Relaxed structures: Fm-3m HoN(100) on R-3 BaSnF6(11-20)

5 cells of HoN(100) on 2 of BaSnF6(11-20), with [001] along [1-10-1]; the film is strained by +4.7% and +0.7% in the plane and −0.9% along its normal. The learned potential PET-MAD placed the film on the substrate, for up to three pairs of terminations. DFT then relaxed up to 6 Å on each side of the interface, with the rest of the substrate held and the rest of the film rigid, and the same atoms of each slab alone.

The interface (10 Ba, 60 F, 50 Ho, 50 N and 10 Sn atoms), relaxed in r2SCAN+rVV10:
180
Lattice="4.8797 0 0 2.4373 12.6764 0 0 0 56" pbc="T T F"
F 0.851 2.129 7.229
F 4.509 8.467 7.229
F 3.311 3.863 7.537
F 2.089 10.201 7.537
F 1.042 4.99 8.216
F 4.701 11.329 8.216
Sn 1.802 3.184 8.58
Sn 5.461 9.522 8.58
Ba 3.676 6.325 8.802
Ba 2.455 12.664 8.802
F 2.617 1.412 9.018
F 6.276 7.75 9.018
F 5.191 2.666 9.788
F 3.969 9.004 9.788
F 2.727 4.037 10.14
F 6.385 10.375 10.14
F 5.161 5.479 10.899
F 3.94 11.817 10.899
F 4.01 0.502 11.32
F 2.789 6.84 11.32
F 1.764 1.794 11.971
F 5.422 8.132 11.971
Ba 4.259 3.169 12.336
Ba 3.038 9.507 12.336
Sn 1.22 6.334 12.416
Sn 4.878 12.672 12.416
F 1.898 4.525 12.816
F 5.556 10.863 12.816
F 4.524 5.825 13.488
F 3.303 12.163 13.488
F 3.391 0.873 13.903
F 2.17 7.211 13.903
F 0.878 2.297 14.559
F 4.536 8.635 14.559
F 3.403 3.682 14.974
F 2.182 10.02 14.974
F 1.15 4.983 15.646
F 4.809 11.321 15.646
Ba 0 0 16.061
Sn 1.829 3.169 16.061
Ba 3.659 6.338 16.061
Sn 5.488 9.507 16.061
F 2.508 1.356 16.476
F 6.167 7.694 16.476
F 5.135 2.656 17.148
F 3.914 8.994 17.148
F 2.781 4.042 17.563
F 6.439 10.38 17.563
F 5.147 5.466 18.219
F 3.926 11.804 18.219
F 4.014 0.513 18.634
F 2.793 6.851 18.634
F 1.761 1.814 19.306
F 5.42 8.152 19.306
Sn 2.438 0.004 19.714
Sn 1.227 6.333 19.683
Ba 3.056 9.526 19.712
Ba 4.286 3.13 19.899
F 5.533 10.875 20.127
F 1.944 4.548 20.177
F 4.564 5.729 20.778
F 3.312 12.234 20.823
F 3.378 0.891 21.223
F 2.16 7.186 21.184
F 4.537 8.624 21.873
F 2.139 10.029 22.132
F 1.055 2.309 22.604
F 3.213 3.564 22.856
F 4.699 11.194 23.12
Ba 3.757 6.255 23.2
Sn 5.579 9.45 23.337
Ba 4.745 0.159 23.44
F 1.006 4.843 23.702
F 1.501 7.681 23.678
Sn 1.886 3.123 24.356
F 2.284 0.967 24.474
F 4.202 8.692 24.554
F 6.737 10.407 24.637
F 4.69 2.52 24.733
F 3.112 4.822 25.083
N 1.955 3.019 26.498
Ho 2.094 0.453 26.791
Ho 4.456 3.412 26.759
N 4.526 0.332 26.878
Ho 2.057 5.899 26.872
Ho 4.526 8.287 26.893
Ho 2.104 10.731 26.895
N 4.649 5.769 26.986
N 2.089 8.149 26.973
N 4.515 10.716 26.965
Ho 4.523 0.652 29.135
N 4.503 3.161 29.096
N 2.088 0.695 29.157
Ho 2.065 3.158 29.207
N 2.106 5.618 29.201
Ho 4.518 5.733 29.226
N 4.523 8.254 29.237
Ho 4.532 10.752 29.238
Ho 2.088 8.295 29.251
N 2.083 10.71 29.252
Ho 2.088 0.626 31.601
N 4.528 0.626 31.601
N 2.088 3.161 31.601
Ho 4.528 3.161 31.601
Ho 2.087 5.697 31.601
N 4.527 5.697 31.601
N 2.087 8.232 31.601
Ho 4.527 8.232 31.601
Ho 2.086 10.767 31.601
N 4.526 10.767 31.601
N 2.088 0.626 34.002
Ho 4.528 0.626 34.002
Ho 2.088 3.161 34.002
N 4.528 3.161 34.002
N 2.087 5.697 34.002
Ho 4.527 5.697 34.002
Ho 2.087 8.232 34.002
N 4.527 8.232 34.002
N 2.086 10.767 34.002
Ho 4.526 10.767 34.002
Ho 2.088 0.626 36.402
N 4.528 0.626 36.402
N 2.088 3.161 36.402
Ho 4.528 3.161 36.402
Ho 2.087 5.697 36.402
N 4.527 5.697 36.402
N 2.087 8.232 36.402
Ho 4.527 8.232 36.402
Ho 2.086 10.767 36.402
N 4.526 10.767 36.402
N 2.088 0.626 38.803
Ho 4.528 0.626 38.803
Ho 2.088 3.161 38.803
N 4.528 3.161 38.803
N 2.087 5.697 38.803
Ho 4.527 5.697 38.803
Ho 2.087 8.232 38.803
N 4.527 8.232 38.803
N 2.086 10.767 38.803
Ho 4.526 10.767 38.803
Ho 2.088 0.626 41.204
N 4.528 0.626 41.204
N 2.088 3.161 41.204
Ho 4.528 3.161 41.204
Ho 2.087 5.697 41.204
N 4.527 5.697 41.204
N 2.087 8.232 41.204
Ho 4.527 8.232 41.204
Ho 2.086 10.767 41.204
N 4.526 10.767 41.204
N 2.088 0.626 43.605
Ho 4.528 0.626 43.605
Ho 2.088 3.161 43.605
N 4.528 3.161 43.605
N 2.087 5.697 43.605
Ho 4.527 5.697 43.605
Ho 2.087 8.232 43.605
N 4.527 8.232 43.605
N 2.086 10.767 43.605
Ho 4.526 10.767 43.605
Ho 2.09 0.626 46.045
Ho 4.529 3.162 46.045
Ho 2.088 5.697 46.045
Ho 4.528 8.232 46.045
Ho 2.087 10.767 46.045
N 4.526 0.624 46.064
N 2.086 3.159 46.064
N 4.525 5.694 46.064
N 2.085 8.229 46.064
N 4.524 10.765 46.064
N 2.086 0.623 48.369
Ho 4.528 0.621 48.399
Ho 2.087 3.157 48.399
N 4.525 3.158 48.369
N 2.085 5.693 48.369
Ho 4.527 5.692 48.399
Ho 2.086 8.227 48.399
N 4.524 8.228 48.369
N 2.084 10.764 48.369
Ho 4.526 10.762 48.399

The strained slab of Fm-3m HoN(100) alone (50 Ho and 50 N atoms), relaxed in r2SCAN+rVV10:
100
Lattice="4.8797 0 0 2.4373 12.6764 0 0 0 35.84" pbc="T T F"
Ho 2.241 0.405 7.203
N 4.681 0.485 7.238
Ho 4.681 2.941 7.203
N 2.241 3.021 7.238
Ho 2.241 5.476 7.203
N 4.68 5.556 7.238
Ho 4.68 8.011 7.203
N 2.24 8.091 7.238
Ho 2.24 10.546 7.203
N 4.679 10.626 7.238
N 2.242 0.434 9.504
Ho 4.681 0.425 9.525
Ho 2.241 2.96 9.525
N 4.681 2.969 9.504
N 2.241 5.504 9.504
Ho 4.681 5.495 9.525
Ho 2.24 8.03 9.525
N 4.68 8.04 9.504
N 2.24 10.575 9.504
Ho 4.679 10.566 9.525
Ho 2.242 0.433 11.92
N 4.682 0.433 11.92
N 2.241 2.968 11.92
Ho 4.681 2.968 11.92
Ho 2.241 5.503 11.92
N 4.681 5.503 11.92
N 2.24 8.038 11.92
Ho 4.68 8.038 11.92
Ho 2.24 10.574 11.92
N 4.68 10.574 11.92
N 2.242 0.433 14.321
Ho 4.682 0.433 14.321
Ho 2.241 2.968 14.321
N 4.681 2.968 14.321
N 2.241 5.503 14.321
Ho 4.681 5.503 14.321
Ho 2.24 8.038 14.321
N 4.68 8.038 14.321
N 2.24 10.574 14.321
Ho 4.68 10.574 14.321
Ho 2.242 0.433 16.721
N 4.682 0.433 16.721
N 2.241 2.968 16.721
Ho 4.681 2.968 16.721
Ho 2.241 5.503 16.721
N 4.681 5.503 16.721
N 2.24 8.038 16.721
Ho 4.68 8.038 16.721
Ho 2.24 10.574 16.721
N 4.68 10.574 16.721
N 2.242 0.433 19.122
Ho 4.682 0.433 19.122
Ho 2.241 2.968 19.122
N 4.681 2.968 19.122
N 2.241 5.503 19.122
Ho 4.681 5.503 19.122
Ho 2.24 8.038 19.122
N 4.68 8.038 19.122
N 2.24 10.574 19.122
Ho 4.68 10.574 19.122
Ho 2.242 0.433 21.523
N 4.682 0.433 21.523
N 2.241 2.968 21.523
Ho 4.681 2.968 21.523
Ho 2.241 5.503 21.523
N 4.681 5.503 21.523
N 2.24 8.038 21.523
Ho 4.68 8.038 21.523
Ho 2.24 10.574 21.523
N 4.68 10.574 21.523
N 2.242 0.433 23.924
Ho 4.682 0.433 23.924
Ho 2.241 2.968 23.924
N 4.681 2.968 23.924
N 2.241 5.503 23.924
Ho 4.681 5.503 23.924
Ho 2.24 8.038 23.924
N 4.68 8.038 23.924
N 2.24 10.574 23.924
Ho 4.68 10.574 23.924
Ho 2.243 0.433 26.364
N 4.679 0.43 26.383
N 2.239 2.966 26.383
Ho 4.682 2.968 26.364
Ho 2.242 5.503 26.364
N 4.679 5.501 26.383
N 2.238 8.036 26.383
Ho 4.681 8.039 26.364
Ho 2.241 10.574 26.364
N 4.678 10.571 26.383
N 2.239 0.429 28.689
Ho 4.681 0.428 28.719
Ho 2.241 2.963 28.719
N 4.679 2.965 28.689
N 2.238 5.5 28.689
Ho 4.68 5.498 28.719
Ho 2.24 8.034 28.719
N 4.678 8.035 28.689
N 2.237 10.57 28.689
Ho 4.679 10.569 28.719
